Relaxed structures from a DFT study of a regular O atom near the interface of amorphous SiO2 on amorphous InGaZnO4 (model 2)

They can include metastable forms and reference structures, such as a clean host or a free molecule. Learned potentials proposed many of the starting structures, and made any amorphous part.

A reaction's end (Ga20HIn20O150Si35Zn20, charge +1), relaxed in r2SCAN:
246
Lattice="11 0 0 0 11 0 0 0 26.7144" pbc="T T T"
In 8.319 5.684 0.036
O 6.969 1.38 0.144
O 1.316 6.983 0.061
In 10.992 9.098 0.076
Zn 8.972 1.122 0.21
O 3.565 9.123 0.153
O 7.217 3.891 0.536
Zn 10.659 3.428 0.57
O 6.716 6.877 0.727
O 6.829 9.446 0.913
Zn 5.893 0.108 1.011
O 9.738 10.559 1
Ga 2.545 10.579 1.11
Zn 2.769 7.674 1.262
O 9.856 7.829 1.335
Zn 2.291 2.615 1.668
Zn 0.022 6.303 1.669
O 3.976 6.293 1.698
O 4.218 0.093 1.816
O 9.486 2.383 1.757
O 1.484 9.184 1.793
O 0.92 4.184 1.933
O 9.127 5.342 2.037
O 1.591 0.899 2.129
In 8.549 9.211 2.263
Zn 10.524 0.758 2.458
In 7.891 3.444 2.61
In 5.765 6.678 2.592
O 3.424 3.369 2.956
O 1.357 6.8 3.032
In 2.854 5.325 3.204
O 6.564 2.026 3.369
O 7.528 7.66 3.44
Ga 4.539 10.274 3.477
O 8.913 10.831 3.533
O 6.801 5.103 3.627
Ga 1.573 8.584 3.615
Ga 8.613 6.043 3.737
O 3.506 8.761 3.665
O 6.342 10.195 3.746
In 0.09 3.654 3.779
Zn 4.755 2.419 3.958
Zn 1.895 0.853 4.243
O 0.154 1.682 4.236
Ga 7.321 0.68 4.426
O 9.169 4.067 4.367
O 4.464 6.292 4.392
O 3.828 0.647 4.489
O 0.878 10.028 4.595
O 9.829 6.707 4.942
Zn 10.059 0.101 5.134
O 1.563 4.676 5.085
Zn 6.905 8.688 5.105
Ga 5.745 5.141 5.293
Ga 3.745 7.76 5.414
O 4.537 3.679 5.526
O 1.838 7.859 5.525
O 8.609 1.351 5.632
O 5.03 9.051 5.933
Ga 2.785 3.64 6.145
H 9.363 5.873 6.096
In 0.512 6.359 6.12
O 8.312 9.57 6.105
O 6.171 0.953 6.236
O 6.575 6.736 6.154
O 2.346 1.839 6.277
In 9.006 3.24 6.396
O 6.984 4.204 6.419
In 4.281 0.108 6.513
Ga 1.073 9.546 6.463
O 10.968 0.032 6.908
O 9.368 5.346 6.99
O 3.922 6.709 7
Zn 7.872 0.358 7.284
Zn 6.162 2.646 7.295
O 2.68 9.918 7.259
Ga 0.858 1.55 7.393
O 10.876 3.114 7.412
Ga 7.546 5.773 7.41
Zn 5.508 7.797 7.479
O 10.9 8.353 7.451
Ga 9.047 8.784 7.562
O 2.781 4.144 7.913
O 8.056 2.263 8.122
O 1.05 6.088 8.181
Ga 2.982 6 8.379
O 8.19 7.362 8.367
O 4.403 0.638 8.586
Zn 0.27 4.393 8.841
O 8.383 10.087 8.772
Zn 3.345 2.507 8.857
O 5.389 3.059 9.003
O 1.643 1.486 9.061
O 7.183 5.197 9.143
O 5.4 8.761 9.052
Ga 0.658 7.864 9.229
In 3.518 9.737 9.175
O 2.567 7.744 9.524
Ga 8.601 2.718 9.804
O 4.186 5.777 9.803
Ga 8.741 6.171 9.829
Ga 5.623 4.613 9.969
O 0.536 9.624 10.019
Zn 9.827 10.565 10.007
O 9.523 4.395 10.126
O 9.95 1.507 10.17
O 10.332 7.113 10.232
In 7.032 8.937 10.299
In 5.257 1.332 10.445
Ga 0.684 1.966 10.527
O 3.683 2.659 10.838
O 1.038 3.823 10.77
O 7.348 2.178 11.088
Ga 3.713 7.089 11.132
O 3.5 10.617 11.061
O 7.887 7.113 11.183
O 6.109 10.625 11.305
O 8.738 9.739 11.515
Ga 2.731 3.926 11.654
O 5.862 4.732 11.793
In 1.576 10.122 11.754
Zn 10.556 4.668 11.924
O 5.317 7.872 11.855
O 0.927 1.114 12.108
O 2.978 5.694 12.221
In 9.658 7.954 12.261
O 2.716 8.275 12.256
In 7.655 0.413 12.418
Zn 6.921 3.388 12.686
O 10.786 6.302 12.831
In 6.692 6.413 12.777
In 4.408 9.646 12.758
Zn 1.471 7.051 13.162
O 0.316 9.059 13.299
O 2.561 3.435 13.416
O 6.189 1.816 13.463
O 8.093 4.743 13.504
O 10.344 3.471 13.596
O 9.019 0.739 13.824
O 8.17 7.58 13.832
O 2.452 10.485 13.797
In 0.943 2.103 13.909
O 5.605 10.465 14.197
In 3.471 5.08 14.256
O 5.282 6.226 14.406
Si 1.148 9.853 14.488
Si 9.176 4.109 14.566
Si 5.619 0.985 14.748
O 0.182 0.075 14.991
O 2.174 6.511 15.057
Si 9.537 10.995 15.129
O 4.165 1.549 15.211
O 8.969 9.51 15.315
O 8.292 3.036 15.404
Si 8.175 8.117 15.359
O 4.031 8.24 15.608
O 1.649 2.48 15.74
O 9.851 5.025 15.74
Si 5.305 7.242 15.707
O 6.61 8.151 15.801
O 1.44 8.916 15.761
O 6.608 1.152 16.035
Si 2.527 7.764 16.046
Si 3.178 2.417 16.134
O 3.885 3.993 16.144
O 9.204 0.806 16.475
Si 7.992 1.868 16.477
O 8.889 7.254 16.503
O 5.101 6.226 16.953
Si 9.402 5.844 17.074
Si 4.658 4.748 17.421
O 2.557 7.489 17.621
O 3.193 1.951 17.666
O 5.923 3.885 17.841
O 8.23 5.082 17.89
O 7.992 2.433 17.986
O 10.564 6.159 18.154
O 0.766 0.782 18.402
Si 7.405 3.837 18.5
O 3.644 4.828 18.648
Si 2.039 1.769 18.78
Si 2.586 7.908 19.185
O 1.416 3.182 19.256
O 9.886 9.772 19.254
O 2.994 9.45 19.427
Si 10.872 0.052 19.558
Si 10.866 6.54 19.709
O 1.141 7.522 19.772
O 2.912 1.076 19.961
O 3.662 7.042 20.005
O 7.369 3.854 20.109
Si 3.806 5.45 20.145
O 9.936 1.133 20.348
O 9.704 7.42 20.436
O 0.132 5.14 20.503
Si 2.575 10.596 20.505
Si 9.312 8.986 20.601
O 0.978 10.51 20.626
Si 1.271 3.99 20.651
O 5.264 5.229 20.731
O 2.662 4.741 21.03
O 7.722 9.038 20.97
Si 6.505 4.433 21.352
Si 9.403 0.589 21.789
O 0.998 2.871 21.788
O 9.84 9.978 21.836
O 7.782 0.527 21.905
O 3.224 10.454 21.949
O 7.382 5.46 22.208
Si 7.268 9.995 22.23
O 5.893 3.237 22.25
O 5.679 9.835 22.332
O 10.038 1.527 22.939
Si 4.42 10.578 22.999
Si 0.465 2.265 23.173
O 4.896 1.073 23.37
O 9.641 4.977 23.41
O 8.837 7.385 23.365
Si 8.272 5.863 23.487
Si 5.326 2.601 23.6
O 7.873 9.716 23.723
O 1.38 1.199 24.011
O 3.962 3.322 24.176
O 0.491 3.473 24.244
O 3.883 9.88 24.347
O 0.948 6.006 24.372
Si 8.897 8.641 24.384
Si 10.787 4.884 24.514
O 6.466 2.786 24.754
O 10.339 9.14 24.846
O 7.522 5.601 24.867
O 3.183 7.346 24.934
Si 4.015 8.669 25.388
Si 2.072 6.31 25.495
O 5.594 8.314 25.46
Si 1.184 1.239 25.63
Si 3.473 3.458 25.705
O 8.187 8.142 25.793
O 2.794 4.899 25.947
O 10.217 4.897 26.064
O 10.753 1.785 26.16
O 2.355 2.33 26.243
O 1.52 10.788 26.258
Si 6.357 2.837 26.371
Si 6.763 8.232 26.542
O 4.751 3.088 26.673

A reaction's end (Ga20HIn20O150Si35Zn20, charge +1), relaxed in HSE06:
246
Lattice="11 0 0 0 11 0 0 0 26.7144" pbc="T T T"
In 8.284 5.614 0.011
O 6.939 1.347 0.117
O 1.339 6.963 0.054
O 3.567 9.133 0.118
In 10.985 9.122 0.081
Zn 8.955 1.12 0.188
O 7.197 3.85 0.535
Zn 10.643 3.427 0.574
O 6.737 6.847 0.721
Zn 5.867 0.045 0.945
O 6.838 9.406 0.917
O 9.729 10.568 0.993
Ga 2.544 10.589 1.102
Zn 2.786 7.682 1.236
O 9.904 7.873 1.379
O 9.447 2.376 1.726
Zn 2.283 2.639 1.675
Zn 0.039 6.315 1.659
O 4.008 6.327 1.719
O 4.221 0.069 1.81
O 1.506 9.188 1.783
O 0.893 4.173 1.943
O 9.112 5.351 2.014
O 1.603 0.911 2.121
In 8.565 9.22 2.263
Zn 10.515 0.786 2.442
In 7.901 3.446 2.621
In 5.797 6.681 2.593
O 3.422 3.403 2.955
O 1.391 6.805 3.024
In 2.893 5.357 3.214
O 6.574 2.056 3.401
O 7.541 7.668 3.436
Ga 4.543 10.293 3.485
O 8.912 10.832 3.53
O 6.82 5.117 3.631
Ga 1.593 8.592 3.607
Ga 8.628 6.05 3.718
O 3.513 8.783 3.686
In 0.118 3.677 3.809
O 6.34 10.21 3.767
Zn 4.751 2.441 3.965
Zn 1.893 0.849 4.234
O 0.158 1.7 4.211
Ga 7.328 0.69 4.421
O 9.185 4.057 4.352
O 4.484 6.314 4.397
O 3.832 0.659 4.501
O 0.891 10.029 4.59
O 9.857 6.675 4.926
Zn 10.07 0.12 5.125
O 1.569 4.696 5.095
Zn 6.912 8.702 5.109
Ga 5.759 5.154 5.294
Ga 3.753 7.775 5.419
O 4.535 3.715 5.516
O 1.843 7.871 5.525
O 8.607 1.353 5.634
O 5.037 9.059 5.947
H 9.381 5.841 6.082
In 0.527 6.381 6.118
O 8.319 9.57 6.118
Ga 2.794 3.665 6.151
O 6.571 6.732 6.169
O 6.169 0.96 6.26
O 2.343 1.873 6.276
In 9 3.236 6.388
O 6.991 4.203 6.419
In 4.295 0.11 6.521
Ga 1.09 9.562 6.461
O 10.994 0.051 6.889
O 9.366 5.332 6.972
O 3.907 6.735 7.01
Zn 7.872 0.354 7.283
Zn 6.179 2.654 7.317
O 2.693 9.933 7.267
Ga 0.864 1.572 7.388
O 10.86 3.117 7.408
Ga 7.559 5.771 7.404
Zn 5.501 7.8 7.487
O 10.913 8.38 7.461
Ga 9.058 8.788 7.57
O 2.796 4.166 7.914
O 8.065 2.269 8.129
O 1.042 6.096 8.171
O 8.215 7.353 8.349
Ga 2.973 6.02 8.385
O 4.397 0.648 8.597
Zn 0.239 4.41 8.831
O 8.384 10.079 8.78
Zn 3.335 2.527 8.872
O 5.393 3.073 9.021
O 1.627 1.52 9.063
O 7.169 5.227 9.137
O 5.406 8.771 9.062
Ga 0.649 7.884 9.239
In 3.531 9.74 9.179
O 2.553 7.756 9.528
Ga 8.601 2.722 9.812
O 4.176 5.795 9.811
Ga 8.726 6.193 9.831
Ga 5.618 4.638 9.969
O 0.517 9.631 10.049
Zn 9.812 10.573 10.027
O 9.506 4.409 10.123
O 9.945 1.516 10.191
O 10.317 7.131 10.23
In 7.023 8.965 10.308
In 5.257 1.354 10.436
Ga 0.678 1.972 10.538
O 1.028 3.823 10.788
O 3.689 2.674 10.851
O 7.35 2.184 11.095
Ga 3.696 7.091 11.149
O 3.482 10.595 11.062
O 7.866 7.137 11.181
O 6.099 10.654 11.291
O 8.71 9.746 11.527
Ga 2.719 3.925 11.669
O 5.881 4.754 11.788
In 1.566 10.125 11.764
Zn 10.544 4.67 11.935
O 5.293 7.88 11.873
O 0.933 1.123 12.118
O 2.978 5.689 12.232
In 9.636 7.963 12.26
O 2.697 8.274 12.262
In 7.631 0.424 12.423
Zn 6.91 3.398 12.691
O 10.765 6.32 12.813
In 6.676 6.429 12.779
In 4.383 9.646 12.754
Zn 1.446 7.064 13.178
O 0.303 9.059 13.302
O 2.549 3.451 13.432
O 6.188 1.819 13.471
O 8.08 4.731 13.543
O 10.332 3.459 13.604
O 8.152 7.579 13.832
O 2.43 10.481 13.798
O 8.969 0.684 13.852
In 0.941 2.112 13.914
O 5.57 10.474 14.18
In 3.455 5.092 14.267
O 5.267 6.228 14.41
Si 1.129 9.853 14.49
Si 9.169 4.087 14.583
Si 5.607 0.985 14.744
O 0.159 0.068 14.993
O 2.166 6.521 15.058
Si 9.518 10.959 15.149
O 4.163 1.565 15.208
O 8.992 9.462 15.347
O 8.308 3.004 15.427
Si 8.162 8.092 15.366
O 4.023 8.238 15.615
O 1.65 2.467 15.74
Si 5.295 7.241 15.71
O 9.858 4.997 15.752
O 6.597 8.151 15.798
O 1.434 8.919 15.76
O 6.594 1.134 16.031
Si 2.52 7.77 16.047
Si 3.176 2.421 16.135
O 3.871 4 16.149
O 9.176 0.76 16.495
Si 7.979 1.834 16.486
O 8.841 7.198 16.503
O 5.092 6.226 16.953
Si 9.405 5.814 17.081
Si 4.662 4.746 17.418
O 2.549 7.487 17.617
O 3.198 1.952 17.663
O 5.939 3.89 17.806
O 8.267 5.032 17.919
O 7.963 2.393 17.995
O 10.568 6.169 18.144
O 0.782 0.781 18.402
Si 7.401 3.808 18.499
O 3.673 4.817 18.662
Si 2.053 1.764 18.78
Si 2.591 7.902 19.179
O 9.907 9.771 19.242
O 1.433 3.173 19.263
O 2.999 9.442 19.416
Si 10.889 0.049 19.552
Si 10.873 6.537 19.698
O 1.154 7.508 19.77
O 2.931 1.065 19.95
O 3.673 7.041 19.994
O 7.335 3.831 20.103
Si 3.813 5.452 20.152
O 9.949 1.128 20.335
O 9.719 7.423 20.424
O 0.133 5.134 20.483
Si 2.59 10.587 20.493
Si 1.275 3.992 20.648
Si 9.329 8.986 20.582
O 0.994 10.51 20.62
O 5.257 5.238 20.765
O 7.741 9.037 20.947
O 2.658 4.753 21.026
Si 6.499 4.424 21.353
Si 9.415 0.585 21.771
O 1.001 2.883 21.791
O 9.851 9.978 21.816
O 7.798 0.519 21.89
O 3.248 10.44 21.93
O 7.397 5.442 22.192
Si 7.293 9.986 22.211
O 5.894 3.227 22.25
O 5.706 9.829 22.307
O 10.043 1.525 22.92
Si 4.445 10.561 22.975
Si 0.462 2.267 23.167
O 4.909 1.055 23.357
O 9.643 4.978 23.407
O 8.835 7.375 23.359
Si 8.273 5.855 23.474
Si 5.325 2.583 23.591
O 7.895 9.707 23.705
O 1.372 1.203 24.008
O 3.958 3.294 24.162
O 0.475 3.467 24.242
O 3.917 9.852 24.316
O 0.951 5.992 24.374
Si 8.903 8.627 24.379
Si 10.782 4.88 24.513
O 6.457 2.772 24.748
O 7.513 5.591 24.845
O 3.188 7.336 24.916
O 10.341 9.116 24.854
Si 4.026 8.653 25.368
Si 2.083 6.3 25.483
O 5.599 8.287 25.47
Si 1.177 1.25 25.625
Si 3.471 3.446 25.686
O 8.193 8.131 25.784
O 2.818 4.896 25.923
O 10.201 4.895 26.055
O 10.748 1.788 26.154
O 2.344 2.34 26.232
O 1.515 10.802 26.256
Si 6.338 2.805 26.363
Si 6.777 8.2 26.539
O 4.738 3.066 26.657
